Relaxed structures: Pnma YAlO3(110) on Pnma BaI2(001)

1 cell of YAlO3(110) on 1 of BaI2(001), with [001] along [010]; the film is strained by +2.3% and −2.0% in the plane and −0.2% along its normal. The learned potential PET-MAD placed the film on the substrate, for up to three pairs of terminations. DFT then relaxed up to 6 Å on each side of the interface, with the rest of the substrate held and the rest of the film rigid, and the same atoms of each slab alone.

The interface (18 Al, 8 Ba, 16 I, 54 O and 18 Y atoms), relaxed in r2SCAN+rVV10:
114
Lattice="5.2851 0 0 0 8.8954 0 0 0 56" pbc="T T F"
I 3.955 8.767 7.436
I 1.316 3.152 8.243
Ba 1.312 6.72 8.294
I 3.954 5.596 10.1
Ba 3.952 2.142 10.396
I 1.318 8.65 11.142
I 1.321 4.21 12.835
Ba 3.964 6.655 13.351
I 3.964 1.275 13.884
I 1.321 7.62 15.38
Ba 1.321 2.24 15.912
I 3.964 4.686 16.429
I 3.964 0.238 18.183
Ba 1.321 6.688 18.7
I 1.321 3.173 19.232
I 3.964 5.723 20.728
Ba 3.964 2.208 21.261
I 1.321 8.657 21.777
I 1.317 4.236 23.495
Ba 3.952 6.655 24
I 3.965 1.325 24.638
I 1.312 7.629 25.947
Ba 1.335 2.342 26.733
I 3.895 4.705 27.274
O 2.174 0.916 28.661
Y 2.033 7.452 28.918
O 5.184 7.673 29.279
O 1.248 5.427 29.427
Al 2.267 1.536 30.248
Al 4.993 6.027 30.173
O 3.305 6.873 30.753
O 3.789 1.859 31.085
O 1.205 2.661 31.076
O 4.415 4.545 31.068
Y 4.88 8.789 31.122
O 1.827 0.094 31.231
Y 2.198 4.724 31.26
O 0.678 6.66 31.641
Al 4.893 3.067 32.055
Al 2.245 7.475 32.279
O 3.75 8.352 32.968
Y 2.271 1.475 33.153
O 0.737 4.13 33.248
O 2.686 5.954 33.219
O 0.031 1.597 33.297
O 3.392 3.403 33.295
Y 4.908 6.083 33.512
O 1.147 8.138 33.677
Al 2.25 4.536 34.331
Al 4.89 0.088 34.364
O 3.352 0.987 35.059
Y 4.851 2.932 35.224
O 4.446 7.46 35.338
O 3.789 4.917 35.436
O 1.145 5.685 35.418
O 1.804 3.144 35.519
Y 2.208 7.67 35.632
O 0.709 0.721 35.796
Al 2.25 1.615 36.503
Al 4.894 6.061 36.501
O 3.791 2.509 37.206
Y 2.292 4.456 37.372
O 2.697 0.087 37.486
O 3.355 6.44 37.585
O 0.713 7.207 37.565
O 0.053 4.664 37.666
Y 4.934 0.296 37.779
O 1.148 2.242 37.945
Al 2.25 7.585 38.65
Al 4.893 3.136 38.65
O 3.352 4.032 39.355
Y 4.851 5.976 39.519
O 4.446 1.609 39.634
O 3.789 7.962 39.732
O 1.145 8.73 39.714
O 1.804 6.188 39.815
Y 2.208 1.819 39.928
O 0.709 3.765 40.092
Al 4.894 0.21 40.797
Al 2.25 4.659 40.798
O 3.791 5.553 41.502
Y 2.292 7.501 41.667
O 2.697 3.131 41.781
O 3.355 0.589 41.881
O 0.713 1.356 41.861
O 0.053 7.709 41.961
Y 4.934 3.341 42.075
O 1.148 5.287 42.24
Al 4.891 6.178 42.943
Al 2.25 1.741 42.971
O 3.35 7.053 43.608
Y 4.869 0.173 43.776
O 1.118 2.869 44.017
O 4.457 4.662 43.977
O 1.802 0.324 44.078
O 3.773 2.131 44.059
Y 2.221 4.812 44.168
O 0.743 6.807 44.346
Al 2.264 7.7 45.009
Al 4.883 3.23 45.246
O 3.81 8.538 45.665
Y 2.275 1.588 46.022
O 2.736 6.2 46.063
O 3.283 3.632 46.225
O 0.728 4.437 46.174
O 0.078 1.773 46.295
Y 4.969 6.408 46.26
O 1.182 8.293 46.515
Al 4.715 0.304 47.117
Al 2.229 4.759 47.077
O 3.174 0.902 47.89
O 4.621 7.628 48.09
Y 2.422 7.669 48.277
O 2.09 5.574 48.557

The strained slab of Pnma YAlO3(110) alone (18 Al, 54 O and 18 Y atoms), relaxed in r2SCAN+rVV10:
90
Lattice="5.2851 0 0 0 8.8954 0 0 0 33.6" pbc="T T F"
O 2.462 0.659 6.912
Y 2.083 7.474 7.153
O 5.168 7.536 7.352
O 1.316 5.369 7.566
Al 5.068 5.968 8.331
Al 2.269 1.497 8.371
O 3.317 6.864 8.928
O 4.42 4.496 9.148
O 1.204 2.627 9.209
Y 4.811 8.755 9.176
O 3.759 1.835 9.283
O 1.755 0.064 9.388
Y 2.224 4.677 9.424
O 0.686 6.629 9.779
Al 4.9 3.036 10.197
Al 2.23 7.465 10.439
O 3.752 8.356 11.092
Y 2.272 1.462 11.281
O 3.386 3.406 11.429
O 0.733 4.132 11.378
O 2.691 5.947 11.371
O 0.038 1.605 11.464
Y 4.91 6.089 11.669
O 1.141 8.113 11.835
Al 4.889 0.088 12.502
Al 2.248 4.529 12.477
O 3.348 0.982 13.205
Y 4.848 2.926 13.369
O 4.443 7.454 13.484
O 3.786 4.912 13.581
O 1.142 5.68 13.564
O 1.801 3.138 13.665
Y 2.205 7.664 13.777
O 0.706 0.716 13.942
Al 2.247 1.609 14.648
Al 4.89 6.056 14.647
O 3.788 2.503 15.352
Y 2.289 4.451 15.517
O 2.693 0.081 15.631
O 3.352 6.434 15.73
O 0.71 7.202 15.71
O 0.05 4.659 15.811
Y 4.931 0.291 15.925
O 1.145 2.237 16.09
Al 4.889 3.131 16.796
Al 2.246 7.579 16.795
O 3.348 4.026 17.501
Y 4.848 5.971 17.665
O 4.443 1.603 17.779
O 3.786 7.957 17.877
O 1.142 8.724 17.86
O 1.801 6.183 17.96
Y 2.205 1.813 18.073
O 0.706 3.76 18.238
Al 4.89 0.205 18.942
Al 2.247 4.654 18.944
O 3.788 5.548 19.648
Y 2.289 7.495 19.813
O 2.693 3.126 19.927
O 3.352 0.583 20.026
O 0.71 1.351 20.006
O 0.05 7.703 20.107
Y 4.931 3.336 20.221
O 1.145 5.281 20.386
Al 2.247 1.736 21.117
Al 4.888 6.173 21.089
O 3.346 7.048 21.753
Y 4.866 0.168 21.922
O 4.454 4.657 22.123
O 1.799 0.319 22.223
O 3.77 2.125 22.205
O 1.115 2.864 22.162
Y 2.218 4.807 22.314
O 0.739 6.801 22.492
Al 2.261 7.695 23.155
Al 4.88 3.224 23.392
O 3.807 8.533 23.811
Y 2.272 1.583 24.168
O 2.733 6.194 24.209
O 0.725 4.431 24.32
O 0.075 1.767 24.44
O 3.28 3.627 24.37
Y 4.966 6.402 24.406
O 1.179 8.288 24.66
Al 2.226 4.754 25.223
Al 4.712 0.298 25.263
O 3.171 0.897 26.036
O 4.617 7.622 26.235
Y 2.419 7.664 26.422
O 2.087 5.569 26.703

The interface (18 Al, 8 Ba, 16 I, 54 O and 18 Y atoms), relaxed in r2SCAN+rVV10:
114
Lattice="5.2851 0 0 0 8.8954 0 0 0 56" pbc="T T F"
I 3.955 8.767 7.608
I 1.316 3.152 8.415
Ba 1.312 6.72 8.465
I 3.954 5.596 10.272
Ba 3.952 2.142 10.568
I 1.318 8.65 11.313
I 1.321 4.21 13.007
Ba 3.964 6.655 13.523
I 3.964 1.275 14.056
I 1.321 7.62 15.551
Ba 1.321 2.24 16.084
I 3.964 4.686 16.6
I 3.964 0.238 18.355
Ba 1.321 6.688 18.871
I 1.321 3.173 19.404
I 3.964 5.723 20.899
Ba 3.964 2.208 21.432
I 1.321 8.657 21.948
I 1.327 4.243 23.677
Ba 3.96 6.657 24.212
I 3.997 1.26 24.767
I 1.306 7.533 26.26
Ba 1.385 2.255 26.808
I 4.038 4.468 27.697
O 0.86 1.029 28.903
Y 0.267 7.72 29.231
O 1.348 5.84 29.429
O 3.404 7.831 29.441
Al 2.864 6.303 30.275
Al 0.433 1.622 30.449
O 4.397 2.658 30.863
Y 0.461 4.613 31.039
O 0.041 0.105 31.237
O 4.603 6.471 31.3
O 2.699 4.743 31.362
Y 3.096 0.239 31.471
O 1.722 2.236 31.501
O 1.995 7.266 31.537
Al 3.199 3.194 32.253
Al 0.442 7.63 32.422
O 4.673 4.094 33.068
Y 3.138 5.999 33.247
O 3.589 1.663 33.286
O 4.177 8.024 33.437
O 1.525 8.832 33.487
O 0.884 6.248 33.574
Y 0.538 1.924 33.662
O 2.009 3.809 33.774
Al 3.106 0.291 34.507
Al 0.46 4.732 34.519
O 4.214 5.636 35.227
Y 0.428 7.58 35.391
O 0.024 3.213 35.505
O 4.652 0.67 35.603
O 2.008 1.438 35.586
O 2.666 7.792 35.687
Y 3.071 3.423 35.799
O 1.571 5.369 35.964
Al 0.471 1.814 36.669
Al 3.112 6.263 36.67
O 4.654 7.157 37.374
Y 3.155 0.209 37.539
O 1.575 2.96 37.732
O 3.559 4.735 37.653
O 0.916 0.417 37.833
O 4.217 2.193 37.752
Y 0.512 4.945 37.947
O 2.01 6.891 38.112
Al 3.112 3.338 38.817
Al 0.47 7.784 38.818
O 4.214 8.68 39.522
Y 0.428 1.729 39.687
O 0.024 6.257 39.801
O 4.652 3.715 39.899
O 2.008 4.483 39.882
O 2.666 1.941 39.982
Y 3.071 6.467 40.095
O 1.571 8.414 40.259
Al 3.112 0.412 40.966
Al 0.471 4.859 40.964
O 4.654 1.306 41.67
Y 3.155 3.254 41.835
O 3.559 7.78 41.949
O 4.217 5.237 42.048
O 1.575 6.005 42.028
O 0.916 3.462 42.129
Y 0.512 7.989 42.242
O 2.01 1.04 42.408
Al 0.467 1.943 43.11
Al 3.114 6.401 43.176
O 4.199 2.861 43.832
Y 0.415 4.772 43.942
O 0.023 0.439 44.089
O 2.009 7.595 44.1
O 4.706 6.753 44.174
Y 3.07 0.64 44.359
O 2.641 5.041 44.41
O 1.552 2.61 44.541
Al 0.54 7.911 45.196
Al 3.038 3.474 45.332
O 4.593 4.342 46.034
O 3.498 1.911 46.228
O 1.606 0.219 46.296
O 4.309 8.232 46.258
Y 3.277 6.313 46.45
O 1.087 6.537 46.356
Y 0.434 2.093 46.492
O 1.844 3.967 46.9
Al 0.504 5.06 47.143
Al 3.337 0.434 47.355
O 4.861 0.981 48.232
Y 0.551 7.936 48.219
O 4.791 5.926 48.253
O 2.68 8.029 48.379

The strained slab of Pnma YAlO3(110) alone (18 Al, 54 O and 18 Y atoms), relaxed in r2SCAN+rVV10:
90
Lattice="5.2851 0 0 0 8.8954 0 0 0 33.6" pbc="T T F"
O 3.554 7.55 7.257
O 1.436 0.737 7.372
O 1.375 5.697 7.398
Y 0.404 7.63 7.385
Al 2.897 6.241 8.27
Al 0.45 1.607 8.481
O 4.394 2.693 8.726
Y 0.517 4.572 9.133
Y 2.962 0.356 9.168
O 5.15 0.137 9.275
O 4.622 6.448 9.323
O 2.74 4.756 9.385
O 1.924 7.332 9.367
O 1.644 2.333 9.579
Al 3.196 3.194 10.285
Al 0.407 7.65 10.417
O 4.678 4.055 11.075
O 3.586 1.629 11.209
Y 3.16 6.029 11.262
O 1.532 8.806 11.441
O 0.919 6.22 11.515
O 4.226 7.97 11.514
Y 0.527 1.888 11.674
O 2.026 3.809 11.777
Al 3.118 0.268 12.444
Al 0.481 4.721 12.509
O 4.223 5.627 13.208
Y 0.437 7.571 13.373
O 0.032 3.204 13.487
O 4.66 0.662 13.585
O 2.016 1.429 13.568
O 2.675 7.783 13.668
Y 3.08 3.414 13.781
O 1.58 5.361 13.945
Al 0.48 1.806 14.65
Al 3.121 6.254 14.652
O 4.662 7.148 15.356
Y 3.164 0.2 15.521
O 3.568 4.726 15.635
O 4.226 2.184 15.734
O 1.584 2.951 15.714
O 0.925 0.408 15.815
Y 0.52 4.936 15.928
O 2.019 6.882 16.094
Al 3.121 3.329 16.799
Al 0.479 7.776 16.799
O 4.223 8.671 17.504
Y 0.437 1.72 17.669
O 0.032 6.248 17.783
O 4.66 3.706 17.881
O 2.016 4.474 17.863
O 2.675 1.932 17.964
Y 3.08 6.458 18.077
O 1.58 8.405 18.241
Al 3.121 0.404 18.948
Al 0.48 4.85 18.946
O 4.662 1.298 19.651
Y 3.164 3.245 19.817
O 3.568 7.771 19.93
O 4.226 5.229 20.03
O 1.584 5.996 20.01
O 0.925 3.453 20.111
Y 0.52 7.981 20.224
O 2.019 1.031 20.39
Al 0.475 1.935 21.091
Al 3.123 6.392 21.158
O 4.208 2.852 21.814
Y 0.424 4.764 21.923
O 0.032 0.43 22.071
O 2.018 7.587 22.082
O 4.715 6.744 22.156
Y 3.079 0.632 22.341
O 2.65 5.032 22.391
O 1.561 2.601 22.523
Al 0.548 7.903 23.178
Al 3.047 3.466 23.313
O 4.602 4.334 24.015
O 3.507 1.902 24.21
O 4.317 8.223 24.239
O 1.615 0.21 24.278
O 1.095 6.528 24.338
Y 3.286 6.305 24.432
Y 0.443 2.084 24.474
O 1.853 3.959 24.882
Al 0.512 5.051 25.125
Al 3.345 0.425 25.336
O 4.87 0.972 26.214
O 4.799 5.917 26.235
Y 0.559 7.927 26.201
O 2.689 8.02 26.361
